Relaxed crystal structures

Ge5Te4S (Imm2), relaxed in r2SCAN+rVV10:
{"group": "Imm2", "cell": {"a": 4.07, "b": 29.217, "c": 4.345}, "sites": [["Ge", "2a", 0, 0, 0], ["Ge", "4d", 0, 0.2, 0.0633], ["Ge", "4d", 0, 0.4055, 0.0676], ["Te", "4d", 0, 0.099, 0.1328], ["Te", "4d", 0, 0.3021, 0.1307], ["S", "2b", 0, 0.5, 0.1501]]}

Pd8GeS (P-4), relaxed in r2SCAN+rVV10:
{"group": "P-4", "cell": {"a": 5.153, "c": 5.621}, "sites": [["Ge", "1a", 0, 0, 0], ["S", "1d", 0.5, 0.5, 0.5], ["Pd", "4h", 0.3717, 0.2367, 0.1575], ["Pd", "4h", 0.1316, 0.7304, 0.3458]]}

Pd6Ge2S (P-62m), relaxed in r2SCAN+rVV10:
{"group": "P-62m", "cell": {"a": 6.876, "c": 3.237}, "sites": [["Pd", "3f", 0.2832, 0, 0], ["Pd", "3g", 0.6163, 0, 0.5], ["Ge", "2c", "1/3", "2/3", 0], ["S", "1b", 0, 0, 0.5]]}

Pd6Ge2Te (P-62m), relaxed in r2SCAN+rVV10:
{"group": "P-62m", "cell": {"a": 7.165, "c": 3.201}, "sites": [["Pd", "3f", 0.3077, 0, 0], ["Pd", "3g", 0.6249, 0, 0.5], ["Ge", "2c", "1/3", "2/3", 0], ["Te", "1b", 0, 0, 0.5]]}

Pd8GeTe (P-4), relaxed in r2SCAN+rVV10:
{"group": "P-4", "cell": {"a": 5.255, "c": 5.807}, "sites": [["Ge", "1a", 0, 0, 0], ["Te", "1d", 0.5, 0.5, 0.5], ["Pd", "4h", 0.3811, 0.2256, 0.1407], ["Pd", "4h", 0.1055, 0.7401, 0.3401]]}

Pd11Ge2Te2 (Fd-3m), relaxed in r2SCAN+rVV10:
{"group": "Fd-3m", "origin": 2, "cell": {"a": 12.357}, "sites": [["Pd", "48f", 0.3459, 0.125, 0.125], ["Pd", "32e", 0.2844, 0.2844, 0.2844], ["Pd", "8a", 0.125, 0.125, 0.125], ["Ge", "16c", 0, 0, 0], ["Te", "16d", 0.5, 0.5, 0.5]]}

Pd6Ge2Te (P-62c), relaxed in r2SCAN+rVV10:
{"group": "P-62c", "cell": {"a": 6.864, "c": 7.01}, "sites": [["Pd", "6h", 0.2553, 0.9873, 0.25], ["Pd", "6g", 0.6128, 0, 0], ["Ge", "2a", 0, 0, 0], ["Ge", "2c", "1/3", "2/3", 0.25], ["Te", "2d", "2/3", "1/3", 0.25]]}

Pd6Ge2Te (P-62m), relaxed in r2SCAN+rVV10:
{"group": "P-62m", "cell": {"a": 6.883, "c": 6.982}, "sites": [["Pd", "3f", 0.2473, 0, 0], ["Pd", "3g", 0.2755, 0, 0.5], ["Pd", "6i", 0.6156, 0, 0.2677], ["Te", "2c", "1/3", "2/3", 0], ["Ge", "2d", "1/3", "2/3", 0.5], ["Ge", "2e", 0, 0, 0.2638]]}

Pd6Ge2Te (Pnma), relaxed in r2SCAN+rVV10:
{"group": "Pnma", "cell": {"a": 6.553, "b": 11.525, "c": 7.726}, "sites": [["Pd", "4c", 0.0346, 0.25, 0.1697], ["Pd", "8d", 0.0474, 0.5679, 0.1587], ["Pd", "4c", 0.1558, 0.25, 0.535], ["Pd", "8d", 0.1271, 0.5834, 0.5766], ["Te", "4c", 0.7419, 0.25, 0.6324], ["Ge", "8d", 0.7447, 0.5762, 0.6271]]}
